Relaxed structures: Fm-3m BaF2(111) on Fm-3m LiCl(100)

5 cells of BaF2(111) on 6 of LiCl(100), with [1-21] along [011]; the film is strained by −0.9% and −4.7% in the plane and +2.6% along its normal. The learned potential PET-MAD placed the film on the substrate, for up to three pairs of terminations. DFT then relaxed up to 6 Å on each side of the interface, with the rest of the substrate held and the rest of the film rigid, and the same atoms of each slab alone.

The interface (30 Ba, 48 Cl, 60 F and 48 Li atoms), relaxed in r2SCAN+rVV10:
186
Lattice="-7.1879 0 0 -3.5939 -10.7818 0 0 0 53.76" pbc="T T F"
Cl -7.185 -7.19 6.793
Cl -3.591 -7.19 6.793
Cl -7.185 -3.596 6.793
Cl -3.591 -3.596 6.793
Cl -7.185 -0.003 6.793
Cl -3.591 -0.003 6.793
Li -8.982 -8.982 6.969
Li -5.388 -8.982 6.969
Li -8.982 -5.388 6.969
Li -5.388 -5.388 6.969
Li -5.388 -1.794 6.969
Li -1.794 -1.794 6.969
Li -10.773 -10.776 9.333
Li -7.179 -10.776 9.333
Li -7.179 -7.182 9.333
Li -3.585 -7.182 9.333
Li -7.179 -3.588 9.333
Li -3.585 -3.588 9.333
Cl -8.985 -8.987 9.399
Cl -5.391 -8.987 9.399
Cl -8.985 -5.393 9.399
Cl -5.391 -5.393 9.399
Cl -5.391 -1.799 9.399
Cl -1.797 -1.799 9.399
Li -8.985 -8.985 11.918
Li -5.391 -8.985 11.918
Cl -7.188 -7.188 11.918
Cl -3.594 -7.188 11.918
Li -5.391 -5.391 11.918
Li -1.797 -5.391 11.918
Cl -7.188 -3.594 11.918
Cl -3.594 -3.594 11.918
Li -5.391 -1.797 11.918
Li -1.797 -1.797 11.918
Cl -3.594 0 11.918
Cl 0 0 11.918
Cl -8.985 -8.985 14.459
Cl -5.391 -8.985 14.459
Li -7.188 -7.188 14.459
Li -3.594 -7.188 14.459
Cl -5.391 -5.391 14.459
Cl -1.797 -5.391 14.459
Li -7.188 -3.594 14.459
Li -3.594 -3.594 14.459
Cl -5.391 -1.797 14.459
Cl -1.797 -1.797 14.459
Li -3.594 0 14.459
Li 0 0 14.459
Li -8.985 -8.985 17.001
Li -5.391 -8.985 17.001
Cl -7.188 -7.188 17.001
Cl -3.594 -7.188 17.001
Li -5.391 -5.391 17.001
Li -1.797 -5.391 17.001
Cl -7.188 -3.594 17.001
Cl -3.594 -3.594 17.001
Li -5.391 -1.797 17.001
Li -1.797 -1.797 17.001
Cl -3.594 0 17.001
Cl 0 0 17.001
Cl -8.985 -8.985 19.542
Cl -5.391 -8.985 19.542
Li -7.188 -7.188 19.542
Li -3.594 -7.188 19.542
Cl -5.391 -5.391 19.542
Cl -1.797 -5.391 19.542
Li -7.188 -3.594 19.542
Li -3.594 -3.594 19.542
Cl -5.391 -1.797 19.542
Cl -1.797 -1.797 19.542
Li -3.594 0 19.542
Li 0 0 19.542
Cl -7.189 -10.763 22.024
Li -9.066 -8.982 22.047
Cl -7.189 -7.203 22.023
Cl -3.597 -10.78 22.081
Li -5.318 -8.983 22.089
Cl -3.599 -7.185 22.081
Li -5.351 -5.362 22.111
Li -1.851 -5.349 22.088
Cl -7.195 -3.618 22.12
Cl -3.6 -3.566 22.12
Li -5.444 -1.834 22.089
Li -1.757 -1.82 22.111
Li -7.216 -10.698 24.321
Li -7.217 -7.257 24.32
Cl -8.979 -8.981 24.646
Cl -1.834 -5.428 24.624
Cl -5.427 -1.753 24.624
Cl -5.4 -8.982 24.73
Cl -5.38 -5.476 24.666
Cl -1.783 -1.708 24.667
Li -3.577 -7.123 24.889
Li -7.201 -3.931 24.886
Li -3.605 -3.248 24.885
Li -7.171 -0.059 24.89
F -3.519 -6.93 26.797
F -7.181 -4.395 26.791
F -3.585 -2.785 26.791
F -7.113 -0.251 26.798
F -7.124 -8.983 27.25
Ba -5.933 -6.806 27.762
Ba -2.342 -4.729 27.838
Ba -5.935 -2.453 27.838
Ba -2.339 -0.378 27.763
Ba -9.53 -8.982 27.882
F -4.769 -8.982 28.793
F -8.339 -6.796 28.796
F -4.797 -4.669 28.775
F -1.203 -2.514 28.776
F -4.746 -0.385 28.796
F -9.504 -8.982 30.529
F -5.908 -6.817 30.459
F -2.325 -4.676 30.498
F -5.919 -2.507 30.498
F -2.314 -0.366 30.459
Ba -4.756 -8.982 31.453
Ba -8.329 -6.825 31.475
Ba -4.75 -4.673 31.464
Ba -1.156 -2.51 31.464
Ba -4.735 -0.358 31.475
F -7.172 -8.982 32.423
F -3.578 -6.826 32.423
F -7.172 -4.67 32.423
F -3.578 -2.513 32.423
F -7.172 -0.357 32.423
F -4.724 -8.982 34.163
F -8.318 -6.825 34.163
F -4.724 -4.669 34.163
F -1.131 -2.512 34.163
F -4.724 -0.356 34.163
Ba -7.146 -8.982 35.116
Ba -3.552 -6.826 35.116
Ba -7.146 -4.669 35.116
Ba -3.552 -2.513 35.116
Ba -7.146 -0.356 35.116
F -9.568 -8.982 36.069
F -5.974 -6.826 36.069
F -2.38 -4.67 36.069
F -5.974 -2.513 36.069
F -2.38 -0.357 36.069
F -7.12 -8.982 37.809
F -3.526 -6.825 37.809
F -7.12 -4.669 37.809
F -3.526 -2.512 37.809
F -7.12 -0.356 37.809
Ba -9.542 -8.982 38.762
Ba -5.948 -6.826 38.762
Ba -2.354 -4.669 38.762
Ba -5.948 -2.513 38.762
Ba -2.354 -0.356 38.762
F -4.776 -8.982 39.715
F -8.37 -6.826 39.715
F -4.776 -4.67 39.715
F -1.182 -2.513 39.715
F -4.776 -0.357 39.715
F -9.516 -8.982 41.455
F -5.923 -6.825 41.455
F -2.329 -4.669 41.455
F -5.923 -2.512 41.455
F -2.328 -0.356 41.455
Ba -4.759 -8.982 42.419
Ba -8.353 -6.826 42.419
Ba -4.759 -4.67 42.419
Ba -1.165 -2.513 42.419
Ba -4.759 -0.357 42.419
F -7.185 -8.981 43.388
F -3.591 -6.825 43.388
F -7.185 -4.668 43.388
F -3.591 -2.512 43.388
F -7.185 -0.356 43.388
F -4.742 -8.983 45.088
F -8.336 -6.827 45.088
F -4.742 -4.67 45.088
F -1.148 -2.514 45.088
F -4.742 -0.357 45.088
Ba -7.166 -8.984 46.062
Ba -3.572 -6.828 46.062
Ba -7.166 -4.671 46.062
Ba -3.572 -2.515 46.062
Ba -7.166 -0.358 46.062
F -9.585 -8.981 46.971
F -5.992 -6.824 46.971
F -2.398 -4.668 46.971
F -5.992 -2.512 46.971
F -2.398 -0.355 46.971

The strained slab of Fm-3m BaF2(111) alone (30 Ba and 60 F atoms), relaxed in r2SCAN+rVV10:
90
Lattice="-7.1879 0 0 -3.5939 -10.7818 0 0 0 33.6" pbc="T T F"
F -7.108 -8.985 6.77
F -3.515 -6.83 6.77
F -7.108 -4.674 6.77
F -3.515 -2.517 6.767
F -7.109 -0.36 6.768
Ba -9.531 -8.986 7.678
Ba -5.937 -6.83 7.68
Ba -2.344 -4.673 7.676
Ba -5.937 -2.517 7.676
Ba -2.343 -0.361 7.678
F -1.173 -2.516 8.649
F -4.764 -0.361 8.65
F -4.765 -8.986 8.651
F -8.359 -6.83 8.652
F -4.764 -4.672 8.65
F -2.322 -4.67 10.35
F -5.916 -2.514 10.349
F -9.51 -8.984 10.351
F -5.914 -6.826 10.351
F -2.322 -0.357 10.351
Ba -4.749 -8.983 11.322
Ba -8.344 -6.826 11.321
Ba -4.75 -4.669 11.32
Ba -1.156 -2.514 11.32
Ba -4.749 -0.356 11.321
F -7.178 -8.982 12.284
F -3.584 -6.826 12.284
F -7.178 -4.669 12.284
F -3.584 -2.513 12.284
F -7.178 -0.356 12.284
F -4.73 -8.981 14.024
F -8.324 -6.825 14.024
F -4.73 -4.668 14.024
F -1.137 -2.512 14.024
F -4.73 -0.355 14.024
Ba -7.152 -8.981 14.978
Ba -3.558 -6.825 14.978
Ba -7.152 -4.669 14.978
Ba -3.558 -2.512 14.978
Ba -7.152 -0.356 14.978
F -9.574 -8.982 15.93
F -5.98 -6.826 15.93
F -2.386 -4.669 15.93
F -5.98 -2.513 15.93
F -2.386 -0.356 15.93
F -7.126 -8.981 17.67
F -3.532 -6.825 17.67
F -7.126 -4.668 17.67
F -3.532 -2.512 17.67
F -7.126 -0.355 17.67
Ba -9.548 -8.981 18.624
Ba -5.954 -6.825 18.624
Ba -2.36 -4.669 18.624
Ba -5.954 -2.512 18.624
Ba -2.36 -0.356 18.624
F -4.782 -8.982 19.576
F -8.376 -6.826 19.576
F -4.782 -4.669 19.576
F -1.188 -2.513 19.576
F -4.782 -0.356 19.576
F -9.522 -8.981 21.316
F -5.928 -6.825 21.316
F -2.334 -4.668 21.316
F -5.928 -2.512 21.316
F -2.334 -0.355 21.316
Ba -4.765 -8.982 22.28
Ba -8.359 -6.826 22.28
Ba -4.765 -4.669 22.28
Ba -1.171 -2.513 22.28
Ba -4.765 -0.356 22.28
F -7.191 -8.981 23.25
F -3.597 -6.824 23.25
F -7.191 -4.668 23.25
F -3.597 -2.512 23.25
F -7.191 -0.355 23.25
F -4.748 -8.982 24.95
F -8.342 -6.826 24.95
F -4.748 -4.67 24.95
F -1.154 -2.513 24.95
F -4.748 -0.357 24.95
Ba -7.172 -8.983 25.924
Ba -3.578 -6.827 25.924
Ba -7.172 -4.671 25.924
Ba -3.578 -2.514 25.924
Ba -7.172 -0.358 25.924
F -9.591 -8.98 26.833
F -5.997 -6.824 26.833
F -2.404 -4.668 26.833
F -5.997 -2.511 26.833
F -2.404 -0.355 26.833
